Relaxed point defects in RbGaZn2S4 (C2/c)

Each is one defect in a periodic cell, named by the atoms that it adds and removes. Nearby atoms may have rearranged, and its site needn't be the most stable one. Unless it was free, the lattice is the bulk crystal's, which may come from another functional.

As in place of one S atom (AsGa16Rb16S63Zn32, charge -1), relaxed in r2SCAN:
128
Lattice="10.6607 0 -0.0004 0 10.6607 0 -2.6647 0 26.0063" pbc="T T T"
As 9.988 3.333 0.988
S 2.031 0.635 1.217
S 7.295 6.029 1.212
S 4.665 8.662 1.235
Rb 7.398 0.738 1.625
Rb 4.663 3.332 1.634
Rb 1.925 5.925 1.625
Rb 9.993 8.663 1.634
Ga 0.627 2.037 2.489
Ga 8.691 4.628 2.49
Ga 5.999 7.326 2.568
Ga 3.333 9.999 2.567
S 9.998 0.628 3.808
S 4.695 0.693 3.792
S 2.036 3.326 3.809
S 7.29 3.331 3.81
S 4.634 5.972 3.791
S 9.991 6.033 3.804
S 1.977 8.634 3.791
S 7.355 8.689 3.792
Zn 8.686 2.023 5.117
Zn 0.643 4.644 5.114
Zn 3.347 7.345 5.143
Zn 5.986 9.982 5.14
Zn 3.308 1.969 5.168
Zn 6.012 4.683 5.166
Zn 8.635 7.3 5.166
Zn 0.687 10.007 5.168
S 7.334 0.67 6.486
S -0.668 3.336 6.532
S 4.661 3.329 6.528
S 1.996 5.991 6.485
S 4.665 8.665 6.53
S 9.991 8.655 6.528
S 1.998 0.659 6.58
S 7.319 5.999 6.579
Zn 0.646 2.02 7.883
Zn 6.015 1.982 7.851
Zn 3.314 4.678 7.853
Zn 8.677 4.65 7.885
Zn 0.684 7.308 7.852
Zn 5.979 7.351 7.887
Zn 3.35 9.98 7.889
Zn 8.649 10.012 7.852
S -0.642 0.632 9.265
S 4.642 0.704 9.264
S 2.031 3.31 9.264
S 7.293 3.355 9.263
S -0.692 6.036 9.264
S 4.687 5.964 9.262
S 7.362 8.643 9.263
S 1.965 8.685 9.261
Ga 8.663 2 10.455
Ga 0.664 4.668 10.455
Ga 3.328 7.326 10.456
Ga 5.999 10.002 10.458
Rb 1.999 0.668 11.394
Rb 4.664 3.331 11.4
Rb 7.33 5.998 11.393
Rb -0.666 8.661 11.401
S 7.332 0.67 11.817
S -0.666 3.333 11.814
S 1.997 5.996 11.817
S 4.664 8.662 11.81
S 3.33 2 14.209
S 5.996 4.665 14.196
S 8.659 7.329 14.208
S 0.665 9.995 14.198
Rb 8.664 1.999 14.583
Rb 0.667 4.661 14.589
Rb 3.333 7.329 14.582
Rb 5.997 9.991 14.588
Ga 1.997 0.66 15.549
Ga 4.668 3.335 15.55
Ga 7.327 5.99 15.55
Ga -0.664 8.664 15.55
S 0.633 2.019 16.755
S 6.03 1.973 16.754
S 8.689 4.628 16.753
S 3.307 4.697 16.754
S 0.701 7.304 16.753
S 5.964 7.35 16.755
S 3.357 9.957 16.752
S 8.638 10.028 16.754
Zn 4.648 0.679 18.12
Zn 2.016 3.312 18.121
Zn 7.311 3.35 18.149
Zn -0.681 6.011 18.12
Zn 7.347 8.642 18.121
Zn 1.981 8.68 18.15
Zn -0.653 0.652 18.153
Zn 4.679 5.981 18.153
S 0.672 4.668 19.444
S 6.001 9.997 19.444
S 3.33 1.994 19.486
S 8.662 2.006 19.492
S 5.996 4.662 19.531
S 3.333 7.335 19.49
S 8.663 7.326 19.485
S 0.665 9.994 19.53
Zn 7.309 0.654 20.845
Zn -0.645 3.361 20.844
Zn 1.98 5.989 20.845
Zn 4.682 8.691 20.844
Zn 2.019 0.678 20.877
Zn 4.644 3.308 20.874
Zn 7.349 6.012 20.874
Zn -0.682 8.638 20.874
S 0.64 1.983 22.209
S 6.023 2.017 22.225
S -2.018 4.635 22.225
S 3.347 4.694 22.211
S 5.967 7.316 22.209
S 0.7 7.353 22.226
S -1.98 10.02 22.21
S 3.307 9.957 22.226
Ga 2.001 3.331 23.44
Ga 7.33 8.663 23.44
Ga 4.665 0.659 23.45
Ga -0.662 5.992 23.45
Rb -1.945 1.946 24.366
Rb 5.948 4.72 24.361
Rb 3.326 7.334 24.442
Rb 0.672 9.988 24.439
S 3.311 1.981 24.777
S 0.691 4.676 24.781
S -1.982 7.349 24.775
S 5.983 9.97 24.781

As in place of one S atom (AsGa16Rb16S63Zn32, charge +1), loosely relaxed in r2SCAN:
128
Lattice="10.6607 0 -0.0004 0 10.6607 0 -2.6647 0 26.0063" pbc="T T T"
S 2.195 0.63 1.162
S 7.329 5.991 1.221
S 4.646 8.596 1.219
Rb 6.996 0.393 1.42
As 9.622 2.748 1.406
Rb 4.78 3.405 1.539
Rb 2.108 6.106 1.569
Rb 10.013 8.73 1.565
Ga 1.05 2.108 2.402
Ga 8.576 4.645 2.631
Ga 6.028 7.322 2.578
Ga 3.422 9.979 2.591
S 9.703 1.152 3.187
S 10.034 6.009 3.727
S 4.726 0.697 3.806
S 2.164 3.43 3.78
S 4.644 6.006 3.799
S 1.96 8.673 3.768
S 7.404 8.688 3.768
S 7.144 3.398 3.865
Zn 8.598 2.126 5.091
Zn 0.659 4.661 5.12
Zn 8.676 7.286 5.128
Zn 3.401 2.018 5.178
Zn 3.373 7.362 5.159
Zn 6.029 9.965 5.151
Zn 5.959 4.773 5.27
Zn 0.982 9.761 5.474
S 7.38 0.681 6.442
S -0.66 3.335 6.47
S 2.001 6.015 6.461
S 4.675 8.692 6.523
S 9.985 8.661 6.52
S 2.033 0.74 6.564
S 4.662 3.36 6.575
S 7.359 6.05 6.576
Zn 6.056 1.991 7.858
Zn 0.625 2.056 7.911
Zn 3.299 4.713 7.895
Zn 8.696 4.656 7.881
Zn 0.693 7.294 7.89
Zn 5.99 7.377 7.915
Zn 3.382 10.007 7.923
Zn 8.661 10.056 7.887
S 4.671 0.728 9.245
S 7.32 3.37 9.237
S -0.694 6.041 9.249
S 1.97 8.707 9.232
S 7.384 8.667 9.245
S -0.621 0.654 9.262
S 2.025 3.325 9.254
S 4.692 5.989 9.255
Ga 8.668 2.018 10.47
Ga 0.664 4.682 10.469
Ga 3.334 7.354 10.462
Ga 6.019 10.017 10.464
Rb 4.671 3.346 11.445
Rb 7.332 6.008 11.443
Rb 2.015 0.673 11.452
Rb -0.657 8.665 11.456
S 7.336 0.691 11.809
S -0.668 3.355 11.809
S 1.993 6.026 11.796
S 4.668 8.693 11.792
S 3.328 1.997 14.224
S 5.994 4.664 14.212
S 8.656 7.324 14.221
S 0.665 9.992 14.216
Rb 8.667 1.999 14.617
Rb 0.671 4.662 14.62
Rb 3.336 7.329 14.611
Rb 6.001 9.991 14.621
Ga 1.998 0.656 15.57
Ga 4.666 3.332 15.567
Ga 7.326 5.985 15.57
Ga -0.666 8.658 15.566
S 0.63 2.014 16.77
S 6.031 1.969 16.765
S 8.686 4.619 16.769
S 3.304 4.695 16.766
S 0.702 7.299 16.766
S 5.961 7.346 16.771
S 3.358 9.95 16.769
S 8.638 10.025 16.766
Zn 4.649 0.676 18.122
Zn 2.015 3.308 18.122
Zn -0.683 6.006 18.121
Zn 7.348 8.638 18.121
Zn -0.65 0.641 18.157
Zn 7.308 3.341 18.157
Zn 4.678 5.973 18.156
Zn 1.98 8.673 18.156
S 3.327 1.987 19.493
S 8.657 1.987 19.503
S 0.659 4.652 19.454
S 5.989 4.652 19.544
S 3.325 7.319 19.503
S 8.656 7.313 19.494
S 0.662 9.982 19.546
S 5.993 9.979 19.454
Zn 7.316 0.62 20.832
Zn -0.656 3.342 20.836
Zn 1.967 5.97 20.832
Zn 4.685 8.663 20.836
Zn 2.015 0.673 20.864
Zn 4.634 3.302 20.864
Zn 7.345 5.997 20.865
Zn -0.685 8.618 20.862
S 0.623 1.961 22.225
S 6.036 2.009 22.215
S -2.035 4.608 22.24
S 3.338 4.689 22.229
S 0.684 7.325 22.243
S 5.956 7.28 22.23
S 3.312 9.947 22.225
S -1.978 9.992 22.233
Ga 4.672 0.656 23.41
Ga 1.982 3.32 23.422
Ga -0.685 5.973 23.442
Ga 7.328 8.625 23.429
Rb -1.998 1.93 24.349
Rb 0.687 9.963 24.323
Rb 5.958 4.627 24.35
Rb 3.336 7.31 24.365
S 3.331 1.994 24.76
S 0.637 4.629 24.798
S -2.02 7.292 24.812
S 5.995 9.97 24.765

As in place of one S atom (AsGa16Rb16S63Zn32, atomic moments summing to 0.4 μB), loosely relaxed in r2SCAN:
128
Lattice="10.6607 0 -0.0004 0 10.6607 0 -2.6647 0 26.0063" pbc="T T T"
As 9.99 3.334 1.077
S 2.038 0.63 1.216
S 7.286 6.041 1.214
S 4.661 8.665 1.216
Rb 7.24 0.579 1.617
Rb 4.664 3.333 1.609
Rb 2.087 6.088 1.617
Rb 9.994 8.663 1.608
Ga 0.698 1.969 2.56
Ga 8.619 4.7 2.558
Ga 5.984 7.342 2.58
Ga 3.341 9.991 2.581
S 9.971 0.624 3.772
S 4.686 0.701 3.794
S 7.285 3.305 3.773
S 2.042 3.357 3.773
S 4.645 5.967 3.797
S 10.015 6.039 3.768
S 1.97 8.644 3.795
S 7.362 8.682 3.795
Zn 8.681 2.018 5.125
Zn 0.65 4.652 5.123
Zn 5.979 9.977 5.15
Zn 3.309 1.984 5.172
Zn 6.012 4.669 5.174
Zn 8.649 7.305 5.172
Zn 3.353 7.352 5.153
Zn 0.673 10.008 5.174
S 7.331 0.669 6.472
S -0.666 3.337 6.505
S 4.66 3.328 6.522
S 1.999 5.997 6.474
S 4.666 8.666 6.529
S 9.991 8.659 6.522
S 1.992 0.667 6.555
S 7.327 5.993 6.554
Zn 0.646 2.021 7.882
Zn 6.017 1.981 7.859
Zn 8.68 4.65 7.883
Zn 3.312 4.682 7.861
Zn 0.684 7.308 7.859
Zn 5.985 7.346 7.888
Zn 3.343 9.985 7.887
Zn 8.645 10.016 7.859
S 4.637 0.705 9.249
S 2.028 3.309 9.25
S 7.297 3.359 9.248
S 4.688 5.964 9.249
S 1.964 8.687 9.248
S -0.639 0.636 9.25
S -0.695 6.034 9.251
S 7.363 8.643 9.25
Ga 8.658 1.996 10.452
Ga 0.667 4.673 10.453
Ga 3.324 7.323 10.452
Ga 6 10.006 10.452
Rb 1.999 0.669 11.412
Rb 4.663 3.332 11.416
Rb 7.33 5.999 11.412
Rb -0.666 8.662 11.416
S 7.33 0.67 11.81
S -0.666 3.334 11.794
S 1.996 5.997 11.811
S 4.664 8.663 11.788
S 3.33 1.997 14.213
S 5.996 4.663 14.202
S 8.66 7.327 14.213
S 0.665 9.994 14.203
Rb 8.664 1.997 14.587
Rb 0.669 4.661 14.593
Rb 3.334 7.326 14.587
Rb 5.999 9.992 14.593
Ga 1.998 0.658 15.555
Ga 4.667 3.333 15.554
Ga 7.328 5.988 15.555
Ga -0.664 8.663 15.554
S 0.633 2.018 16.76
S 6.032 1.975 16.761
S 8.688 4.624 16.759
S 3.309 4.695 16.761
S 0.701 7.304 16.759
S 5.964 7.347 16.761
S 3.358 9.955 16.758
S 8.64 10.027 16.761
Zn 4.649 0.679 18.118
Zn 2.015 3.311 18.12
Zn -0.682 6.009 18.119
Zn 7.347 8.642 18.119
Zn -0.649 0.649 18.154
Zn 7.313 3.348 18.154
Zn 4.678 5.98 18.154
Zn 1.982 8.678 18.15
S 0.671 4.667 19.449
S 6 9.995 19.448
S -1.996 2 19.503
S 3.33 1.993 19.488
S 5.994 4.663 19.54
S -1.997 7.325 19.489
S 3.333 7.335 19.501
S 0.668 9.99 19.539
Zn 7.312 0.643 20.84
Zn -0.638 3.356 20.839
Zn 1.974 5.989 20.84
Zn 4.681 8.695 20.84
Zn 2.024 0.676 20.871
Zn 4.637 3.309 20.868
Zn 7.347 6.018 20.868
Zn -0.681 8.632 20.869
S 0.649 1.978 22.223
S 6.024 2.015 22.223
S -2.019 4.633 22.223
S 3.338 4.695 22.222
S 0.695 7.348 22.242
S 5.966 7.323 22.222
S -1.977 10.01 22.224
S 3.31 9.961 22.241
Ga 4.672 0.662 23.447
Ga 1.999 3.333 23.449
Ga -0.668 5.985 23.448
Ga 7.329 8.663 23.449
Rb -1.95 1.948 24.309
Rb 5.948 4.713 24.3
Rb 3.33 7.332 24.407
Rb 0.67 9.988 24.402
S 3.338 1.999 24.793
S 0.663 4.658 24.801
S -2 7.322 24.794
S 6.001 9.996 24.802
